Relaxed structures from a DFT study of these cases:
- interstitial O in AuAl2 (Fm-3m)
- a neutral Al vacancy in AuAl2 (Fm-3m)
- O trapped at a vacancy of Al in AuAl2 (Fm-3m)
- a neutral Au vacancy in AuAl2 (Fm-3m)
- O trapped at a vacancy of Au in AuAl2 (Fm-3m)
- O migration by the interstitial mechanism in AuAl2 (Fm-3m)

They can include metastable forms, forms that only their symmetry keeps from distorting, and reference structures, such as a clean host or a free molecule. Many lattices were held, and may come from another functional. Learned potentials proposed many of the starting structures, and made any amorphous part.

A supercell (64 Al, 32 Au and 1 O atoms), relaxed in r2SCAN:
97
Lattice="0 -12.0103 0 -12.0103 0 0 0 0 -12.0103" pbc="T T T"
Au -2.993 -9.008 -12.008
O -7.632 -9.007 -10.617
Al -10.57 -10.53 -10.529
Al -4.432 -10.521 -10.48
Al -1.496 -10.536 -10.508
Al -10.57 -7.486 -10.529
Al -4.432 -7.495 -10.48
Al -1.496 -7.479 -10.508
Al -10.506 -4.507 -10.502
Al -7.513 -4.478 -10.513
Al -4.504 -4.502 -10.511
Al -1.491 -4.48 -10.509
Al -10.506 -1.498 -10.502
Al -7.513 -1.528 -10.513
Al -4.504 -1.504 -10.511
Al -1.491 -1.526 -10.508
Al -7.323 -10.683 -10.322
Al -7.321 -7.332 -10.322
Au -9.01 -11.983 -9.004
Au -0.006 -9.008 -9.01
Au -9.01 -6.033 -9.005
Au -2.975 -5.965 -9.003
Au -11.989 -3.003 -9.005
Au -6.011 -3.003 -9.011
Au -2.975 -0.04 -9.003
Au -5.789 -9.008 -8.79
Al -10.514 -10.505 -7.502
Al -1.486 -10.514 -7.508
Al -10.514 -7.51 -7.502
Al -1.486 -7.501 -7.508
Al -10.501 -4.513 -7.511
Al -7.511 -4.502 -7.504
Al -4.502 -4.481 -7.502
Al -1.481 -4.49 -7.495
Al -10.501 -1.493 -7.511
Al -7.511 -1.504 -7.504
Al -4.502 -1.524 -7.502
Al -1.48 -1.515 -7.496
Al -4.426 -10.633 -7.426
Al -7.48 -10.522 -7.432
Al -7.48 -7.494 -7.431
Al -4.426 -7.382 -7.426
Au -9.008 -9.008 -5.994
Au -3.013 -9.008 -6.013
Au -12.007 -6.006 -6.004
Au -6.003 -5.965 -5.974
Au -9.009 -3.003 -6.01
Au -2.996 -3.002 -5.996
Au -12.007 0.001 -6.004
Au -6.003 -0.041 -5.974
Al -10.517 -10.508 -4.509
Al -7.508 -10.536 -4.495
Al -4.508 -10.514 -4.486
Al -1.512 -10.512 -4.512
Al -10.517 -7.507 -4.509
Al -7.508 -7.48 -4.495
Al -4.508 -7.501 -4.486
Al -1.512 -7.504 -4.512
Al -10.523 -4.491 -4.516
Al -7.508 -4.479 -4.491
Al -4.495 -4.49 -4.48
Al -1.505 -4.514 -4.505
Al -10.522 -1.514 -4.516
Al -7.508 -1.526 -4.491
Al -4.495 -1.515 -4.48
Al -1.505 -1.491 -4.505
Au -6.01 -9.008 -3.006
Au -0.023 -9.008 -3.024
Au -9.022 -5.975 -3.02
Au -3.004 -6.006 -2.997
Au -6.004 -3.003 -2.978
Au -0.016 -3.003 -3.016
Au -9.022 -0.03 -3.02
Au -3.004 0.001 -2.997
Al -10.582 -10.575 -1.572
Al -7.529 -10.529 -1.558
Al -7.529 -7.487 -1.558
Al -10.582 -7.441 -1.572
Al -4.502 -10.505 -1.504
Al -1.508 -10.508 -1.507
Al -4.502 -7.511 -1.504
Al -1.508 -7.507 -1.507
Al -10.52 -4.48 -1.51
Al -7.502 -4.508 -1.496
Al -4.511 -4.513 -1.49
Al -1.516 -4.491 -1.512
Al -10.52 -1.525 -1.51
Al -7.502 -1.497 -1.496
Al -4.511 -1.492 -1.49
Al -1.516 -1.514 -1.512
Au -9.219 -9.008 -0.207
Au -6.005 -11.982 0.001
Au -6.005 -6.034 0
Au -0.02 -5.975 -0.012
Au -9.01 -3.003 -0.001
Au -3.01 -3.003 0.001
Au -0.02 -0.03 -0.012

A supercell (63 Al, 32 Au and 1 O atoms), relaxed in r2SCAN:
96
Lattice="0 -12.0103 0 -12.0103 0 0 0 0 -12.0103" pbc="T T T"
Au -6.051 -11.986 -11.965
Au -9.024 -9.013 -12
Au -12.004 -6.007 -12.002
Au -3.006 -2.996 -12.004
Au -3.011 -8.939 -11.948
Al -10.51 -10.509 -10.5
Al -7.532 -10.489 -10.476
Al -4.517 -10.483 -10.475
Al -1.514 -10.512 -10.51
Al -10.516 -7.513 -10.501
Al -7.499 -7.506 -10.511
Al -4.528 -7.482 -10.476
Al -1.486 -7.488 -10.475
Al -10.482 -4.524 -10.509
Al -7.517 -4.514 -10.523
Al -4.515 -4.497 -10.518
Al -1.488 -4.484 -10.537
Al -10.512 -1.497 -10.542
Al -7.537 -1.501 -10.501
Al -4.519 -1.493 -10.509
Al -1.482 -1.502 -10.54
Au -6.015 -9.01 -8.995
Au -0.002 -9.034 -9.011
Au -9.001 -6.025 -9.014
Au -3.001 -5.986 -9.002
Au -11.97 -3.002 -9.033
Au -6.037 -3 -9.033
Au -9.025 -0.005 -9.003
Au -3.005 0.001 -9.015
Al -4.636 -4.591 -7.583
Al -1.363 -4.598 -7.59
Al -4.503 -1.538 -7.555
Al -1.499 -1.528 -7.582
Al -10.528 -10.533 -7.485
Al -7.489 -10.538 -7.491
Al -4.5 -10.506 -7.511
Al -1.506 -10.511 -7.503
Al -10.488 -7.547 -7.52
Al -7.521 -7.533 -7.505
Al -4.512 -7.524 -7.499
Al -1.494 -7.533 -7.506
Al -10.478 -4.513 -7.522
Al -7.527 -4.512 -7.509
Al -10.512 -1.495 -7.497
Al -7.496 -1.488 -7.498
Au -2.997 -3.227 -6.233
Au -9.001 -9.049 -6.005
Au -3.002 -9.007 -5.997
Au -11.96 -6.047 -6.016
Au -6.046 -6.038 -6.006
Au -9.005 -2.992 -6.002
Au -5.936 -0.018 -5.977
Au -0.048 -0.01 -5.977
Al -1.334 -1.779 -4.72
Al -4.553 -1.703 -4.663
Al -10.452 -4.56 -4.556
Al -10.512 -10.511 -4.51
Al -7.491 -10.522 -4.505
Al -4.536 -10.43 -4.497
Al -1.49 -10.449 -4.47
Al -10.476 -7.533 -4.505
Al -7.524 -7.529 -4.501
Al -4.528 -7.511 -4.5
Al -1.479 -7.51 -4.513
Al -4.521 -4.572 -4.543
Al -1.491 -4.592 -4.543
Al -7.497 -4.505 -4.498
Al -10.485 -1.496 -4.488
Al -7.508 -1.499 -4.503
O -2.916 -1.444 -4.097
Au -8.999 -12.008 -3.006
Au -11.988 -8.975 -2.994
Au -6.023 -8.996 -2.982
Au -9.002 -6.005 -2.997
Au -3.006 -6.018 -3.011
Au -11.949 -3.097 -3.048
Au -5.978 -2.994 -3.011
Au -3.073 -11.739 -2.73
Al -10.504 -10.516 -1.515
Al -7.531 -10.496 -1.492
Al -10.493 -7.497 -1.488
Al -7.515 -7.501 -1.481
Al -4.508 -7.485 -1.495
Al -1.506 -7.479 -1.49
Al -10.496 -4.518 -1.48
Al -7.494 -4.497 -1.514
Al -4.481 -4.489 -1.52
Al -1.493 -4.478 -1.504
Al -10.546 -1.524 -1.516
Al -7.511 -1.503 -1.507
Al -4.581 -10.392 -1.371
Al -1.455 -10.38 -1.409
Al -4.556 -1.488 -1.413
Au -0.005 -12.001 -0.018
Au -5.996 -5.987 -0.008
Au -9.004 -3.003 -0.011

A supercell (63 Al, 32 Au and 1 O atoms), relaxed in r2SCAN:
96
Lattice="0 -12.0103 0 -12.0103 0 0 0 0 -12.0103" pbc="T T T"
Au -6.083 -11.953 -12.007
Au -3.001 -9.003 -12.009
Au -9.012 -3.011 -12.004
O -1.342 -3.312 -11.693
Al -1.367 -1.69 -10.721
Al -10.501 -10.499 -10.495
Al -7.519 -10.481 -10.476
Al -4.509 -10.501 -10.514
Al -1.501 -10.534 -10.531
Al -10.472 -7.544 -10.475
Al -7.504 -7.535 -10.484
Al -4.511 -7.508 -10.515
Al -1.494 -7.527 -10.517
Al -4.64 -4.553 -10.461
Al -10.44 -4.539 -10.475
Al -7.528 -4.522 -10.493
Al -10.501 -1.507 -10.494
Al -7.543 -1.491 -10.5
Al -1.249 -4.618 -10.394
Al -4.664 -1.409 -10.427
Au -2.993 -5.94 -9.073
Au -2.965 -0.086 -9.08
Au -9.019 -11.993 -9.001
Au -5.969 -9.015 -8.998
Au -0.016 -9.019 -9.007
Au -8.987 -6.038 -8.977
Au -6.058 -3.003 -8.978
Au -11.936 -3.004 -8.916
Al -10.509 -10.501 -7.498
Al -7.494 -10.503 -7.508
Al -4.465 -10.535 -7.536
Al -1.512 -10.533 -7.532
Al -10.511 -7.517 -7.498
Al -7.472 -7.517 -7.498
Al -4.472 -7.483 -7.531
Al -1.515 -7.488 -7.527
Al -10.471 -4.541 -7.469
Al -7.504 -4.53 -7.479
Al -4.511 -4.499 -7.506
Al -1.494 -4.498 -7.486
Al -10.477 -1.472 -7.47
Al -7.518 -1.48 -7.493
Al -4.509 -1.515 -7.505
Al -1.482 -1.515 -7.508
Au -5.978 -12.001 -6.015
Au -0.009 -11.999 -6.004
Au -8.997 -9.006 -6.009
Au -2.989 -9.006 -6.009
Au -5.969 -6.017 -5.999
Au -0.015 -6.008 -5.995
Au -9.005 -3.002 -5.991
Au -3.001 -3.005 -6.011
Al -10.498 -10.493 -4.522
Al -7.492 -10.503 -4.511
Al -4.508 -10.491 -4.524
Al -1.505 -10.517 -4.497
Al -10.509 -7.516 -4.513
Al -7.495 -7.506 -4.511
Al -4.466 -7.48 -4.481
Al -1.511 -7.484 -4.482
Al -10.501 -4.519 -4.515
Al -7.52 -4.539 -4.534
Al -4.509 -4.5 -4.515
Al -1.501 -4.484 -4.481
Al -10.516 -1.486 -4.505
Al -7.523 -1.464 -4.538
Al -4.506 -1.516 -4.53
Al -1.496 -1.496 -4.478
Au -6.084 -3.007 -3.062
Au -9.015 -11.993 -3.022
Au -3.022 -12.004 -3.01
Au -5.978 -9 -3.014
Au -0.009 -9.01 -3.016
Au -9.02 -6.014 -3.021
Au -11.987 -2.998 -3.022
Au -2.965 -5.937 -2.921
Al -4.738 -1.334 -1.671
Al -4.666 -4.591 -1.599
Al -10.516 -10.508 -1.518
Al -7.523 -10.476 -1.54
Al -4.506 -10.484 -1.487
Al -1.496 -10.536 -1.507
Al -10.478 -7.543 -1.531
Al -7.519 -7.522 -1.524
Al -4.509 -7.51 -1.489
Al -1.483 -7.506 -1.489
Al -10.502 -4.52 -1.497
Al -7.544 -4.514 -1.513
Al -10.532 -1.497 -1.507
Al -7.569 -1.498 -1.506
Al -1.37 -4.287 -1.31
Au -3.618 -2.878 -0.133
Au -11.985 -11.992 -0.005
Au -9.006 -9.023 -0.002
Au -11.94 -6.096 0
Au -6.057 -6.036 -0.001

A supercell (63 Al, 32 Au and 1 O atoms), relaxed in r2SCAN:
96
Lattice="0 -12.0103 0 -12.0103 0 0 0 0 -12.0103" pbc="T T T"
Au -8.937 -8.946 -11.993
Au -5.979 -5.987 -12.009
O -11.605 -10.752 -11.605
Al -1.22 -10.5 -10.707
Al -1.454 -1.542 -10.635
Al -7.469 -10.506 -10.512
Al -4.489 -10.51 -10.517
Al -10.481 -7.45 -10.481
Al -7.455 -7.464 -10.476
Al -4.475 -7.528 -10.528
Al -1.495 -7.521 -10.492
Al -10.498 -4.536 -10.498
Al -7.492 -4.484 -10.504
Al -4.508 -4.507 -10.496
Al -1.501 -4.519 -10.515
Al -10.468 -1.595 -10.468
Al -7.487 -1.5 -10.51
Al -4.473 -1.492 -10.522
Al -10.365 -10.291 -10.366
Au -2.856 -11.981 -9.125
Au -5.987 -9.02 -9.006
Au -8.981 -5.981 -8.982
Au -3.002 -6.005 -9.014
Au -5.981 -2.97 -9.01
Au -0.005 -3.001 -9.024
Au -9.049 0.001 -9.049
Au -11.994 -8.945 -8.937
Al -10.512 -10.506 -7.469
Al -7.514 -10.513 -7.514
Al -4.458 -10.536 -7.547
Al -1.479 -10.488 -7.522
Al -10.476 -7.464 -7.455
Al -7.499 -7.517 -7.499
Al -4.507 -7.502 -7.509
Al -1.512 -7.475 -7.476
Al -10.503 -4.484 -7.492
Al -7.494 -4.471 -7.494
Al -4.512 -4.509 -7.513
Al -1.494 -4.507 -7.506
Al -10.51 -1.501 -7.487
Al -7.522 -1.484 -7.522
Al -4.466 -1.451 -7.545
Al -1.488 -1.503 -7.506
Au -6.018 -12.005 -6.018
Au -9.006 -9.021 -5.988
Au -3.005 -9.011 -6.011
Au -12.008 -5.987 -5.979
Au -6.009 -6.006 -6.01
Au -9.009 -2.97 -5.981
Au -3.014 -3 -6.033
Au -0.004 -0.007 -5.998
Al -10.517 -10.51 -4.489
Al -7.547 -10.536 -4.459
Al -4.535 -10.502 -4.535
Al -1.512 -10.515 -4.538
Al -10.528 -7.528 -4.475
Al -7.509 -7.502 -4.508
Al -4.513 -7.509 -4.513
Al -1.486 -7.524 -4.495
Al -10.495 -4.508 -4.509
Al -7.513 -4.509 -4.512
Al -4.518 -4.513 -4.518
Al -1.535 -4.506 -4.513
Al -10.521 -1.492 -4.473
Al -7.545 -1.451 -4.466
Al -4.544 -1.532 -4.544
Al -1.516 -1.524 -4.488
Au -3.079 -0.029 -3.079
Au -6.011 -9.012 -3.006
Au -9.013 -6.005 -3.002
Au -3.01 -6.026 -3.011
Au -0.009 -3.05 -3.034
Au -6.032 -3 -3.014
Au -9.124 -11.982 -2.856
Au -0.008 -9.063 -2.947
Al -1.64 -10.558 -1.639
Al -7.522 -10.487 -1.479
Al -4.538 -10.515 -1.512
Al -10.492 -7.521 -1.495
Al -7.476 -7.475 -1.512
Al -4.495 -7.524 -1.486
Al -1.494 -7.492 -1.494
Al -10.515 -4.519 -1.502
Al -7.506 -4.507 -1.495
Al -4.513 -4.506 -1.535
Al -1.511 -4.499 -1.511
Al -10.634 -1.543 -1.454
Al -7.506 -1.503 -1.488
Al -4.489 -1.524 -1.516
Al -10.708 -10.5 -1.221
Au -1.147 -1.075 -1.147
Au -2.946 -9.063 -0.008
Au 0 -6.017 0
Au -3.033 -3.05 -0.01
Au -9.024 -3.001 -0.005
Au -5.998 -0.007 -0.004

A supercell (64 Al, 31 Au and 1 O atoms), relaxed in r2SCAN:
96
Lattice="0 -12.0103 0 -12.0103 0 0 0 0 -12.0103" pbc="T T T"
Au -3.059 -8.95 -12.001
Au -6.027 -5.979 -12.008
O -1.246 -11.65 -11.65
Al -1.521 -1.241 -10.707
Al -10.476 -1.433 -10.596
Al -10.424 -10.502 -10.502
Al -7.477 -10.497 -10.497
Al -4.556 -10.486 -10.486
Al -10.502 -7.492 -10.509
Al -7.522 -7.485 -10.499
Al -4.541 -7.462 -10.486
Al -1.507 -7.479 -10.512
Al -10.514 -4.483 -10.518
Al -7.523 -4.491 -10.51
Al -4.494 -4.482 -10.524
Al -1.502 -4.491 -10.518
Al -7.492 -1.51 -10.512
Al -4.497 -1.499 -10.496
Al -1.694 -10.399 -10.4
Au -12.005 -9.062 -9.062
Au -0.024 -2.866 -9.123
Au -3.059 -12.001 -8.951
Au -6.023 -8.981 -8.982
Au -9.037 -5.984 -9.004
Au -2.991 -5.992 -9.006
Au -6.006 -3.004 -9.009
Au -8.996 -0.002 -9.016
Al -10.502 -10.509 -7.492
Al -7.522 -10.499 -7.485
Al -4.54 -10.486 -7.462
Al -1.507 -10.512 -7.48
Al -10.531 -7.521 -7.521
Al -7.538 -7.494 -7.494
Al -4.497 -7.496 -7.497
Al -1.49 -7.52 -7.52
Al -10.554 -4.463 -7.543
Al -7.508 -4.507 -7.508
Al -4.508 -4.506 -7.509
Al -1.477 -4.46 -7.545
Al -10.501 -1.491 -7.507
Al -7.505 -1.501 -7.501
Al -4.537 -1.509 -7.476
Al -1.523 -1.484 -7.525
Au -6.027 -12.007 -5.979
Au -9.037 -9.004 -5.984
Au -2.991 -9.005 -5.993
Au -6.006 -6.006 -6.006
Au -0.009 -6.013 -6.013
Au -9.017 -3.011 -6.023
Au -3.002 -3.008 -6.013
Au -12.004 -0.001 -6.006
Al -1.499 -1.509 -4.553
Al -10.514 -10.517 -4.484
Al -7.524 -10.509 -4.491
Al -4.494 -10.523 -4.482
Al -1.502 -10.518 -4.491
Al -10.554 -7.543 -4.464
Al -7.508 -7.508 -4.508
Al -4.508 -7.508 -4.507
Al -1.477 -7.544 -4.461
Al -10.498 -4.526 -4.527
Al -7.511 -4.512 -4.513
Al -4.508 -4.505 -4.506
Al -1.498 -4.514 -4.514
Al -10.489 -1.511 -4.519
Al -7.519 -1.516 -4.505
Al -4.497 -1.492 -4.497
Au -6.005 -9.009 -3.004
Au -9.017 -6.022 -3.011
Au -3.002 -6.012 -3.009
Au -11.973 -3.02 -3.021
Au -6.005 -3.007 -3.008
Au -9.012 -0.017 -2.991
Au -2.964 -0.006 -2.963
Au -0.024 -9.122 -2.866
Al -1.565 -1.669 -1.669
Al -7.492 -10.511 -1.51
Al -4.497 -10.495 -1.5
Al -10.501 -7.507 -1.492
Al -7.505 -7.501 -1.502
Al -4.537 -7.475 -1.51
Al -1.523 -7.524 -1.485
Al -1.499 -4.553 -1.51
Al -10.489 -4.519 -1.512
Al -7.519 -4.504 -1.517
Al -4.497 -4.496 -1.493
Al -7.503 -1.509 -1.51
Al -4.537 -1.499 -1.499
Al -10.476 -10.595 -1.434
Al -10.566 -1.446 -1.447
Al -1.521 -10.707 -1.241
Au -8.996 -9.015 -0.002
Au -12.004 -6.006 -0.001
Au -9.012 -2.991 -0.018
Au -2.964 -2.963 -0.007
Au -6 0 -0.001

A supercell (64 Al, 31 Au and 1 O atoms), relaxed in r2SCAN:
96
Lattice="0 -12.0103 0 -12.0103 0 0 0 0 -12.0103" pbc="T T T"
O -1.33 0.001 -12.009
Al -10.467 -10.573 -10.575
Al -1.567 -10.607 -10.607
Al -10.465 -1.451 -10.563
Al -1.569 -1.405 -10.607
Al -7.482 -10.504 -10.505
Al -4.521 -10.5 -10.501
Al -10.498 -7.51 -10.519
Al -7.514 -7.501 -10.503
Al -4.513 -7.496 -10.514
Al -1.508 -7.501 -10.518
Al -10.499 -4.504 -10.518
Al -7.512 -4.513 -10.502
Al -4.513 -4.517 -10.514
Al -1.509 -4.513 -10.518
Al -7.481 -1.509 -10.505
Al -4.521 -1.512 -10.501
Au -0.009 -9.11 -9.111
Au -0.012 -2.905 -9.108
Au -6.006 -8.998 -9
Au -9.034 -6.006 -9.004
Au -2.992 -6.007 -9.006
Au -6.005 -3.014 -8.998
Au -8.991 -0.001 -9.018
Au -3.006 -0.001 -9.005
Al -10.498 -10.517 -7.51
Al -7.513 -10.501 -7.502
Al -4.514 -10.512 -7.497
Al -1.508 -10.517 -7.501
Al -10.544 -7.535 -7.537
Al -7.52 -7.501 -7.503
Al -4.505 -7.502 -7.504
Al -1.478 -7.537 -7.538
Al -10.544 -4.477 -7.537
Al -7.52 -4.511 -7.503
Al -4.503 -4.51 -7.503
Al -1.48 -4.476 -7.538
Al -10.499 -1.495 -7.51
Al -7.513 -1.511 -7.501
Al -4.513 -1.499 -7.496
Al -1.508 -1.494 -7.501
Au -9.034 -9.002 -6.008
Au -2.993 -9.004 -6.009
Au -6.009 -6.005 -6.007
Au -0.01 -6.005 -6.008
Au -9.034 -3.009 -6.008
Au -2.992 -3.007 -6.007
Au -12.005 0 -6.007
Au -6.026 -0.001 -6.007
Al -10.499 -10.516 -4.505
Al -7.513 -10.5 -4.513
Al -4.512 -10.513 -4.518
Al -1.509 -10.517 -4.514
Al -10.544 -7.533 -4.481
Al -7.52 -7.502 -4.512
Al -4.503 -7.502 -4.512
Al -1.48 -7.534 -4.479
Al -10.544 -4.476 -4.478
Al -7.52 -4.51 -4.512
Al -4.504 -4.509 -4.511
Al -1.478 -4.474 -4.476
Al -10.498 -1.494 -4.504
Al -7.514 -1.511 -4.513
Al -4.513 -1.499 -4.518
Al -1.507 -1.495 -4.513
Au -6.004 -8.997 -3.016
Au -9.034 -6.006 -3.012
Au -2.992 -6.005 -3.009
Au -6.005 -3.013 -3.016
Au -8.991 0 -2.996
Au -3.004 -0.001 -3.008
Au -0.013 -9.104 -2.909
Au -0.008 -2.902 -2.903
Al -10.468 -10.56 -1.454
Al -7.48 -10.503 -1.51
Al -4.52 -10.5 -1.513
Al -10.499 -7.508 -1.497
Al -7.513 -7.501 -1.513
Al -4.512 -7.495 -1.501
Al -1.509 -7.499 -1.496
Al -10.498 -4.503 -1.496
Al -7.513 -4.513 -1.513
Al -4.514 -4.516 -1.501
Al -1.507 -4.512 -1.496
Al -7.482 -1.508 -1.51
Al -4.521 -1.512 -1.513
Al -1.564 -10.607 -1.405
Al -10.466 -1.438 -1.439
Al -1.567 -1.406 -1.407
Au -8.992 -9.018 -0.004
Au -3.005 -9.005 -0.002
Au -12.005 -6.006 -0.002
Au -6.025 -6.006 -0.002
Au -8.99 -2.997 -0.002
Au -3.005 -3.008 -0.002
Au -5.99 -0.001 -0.002
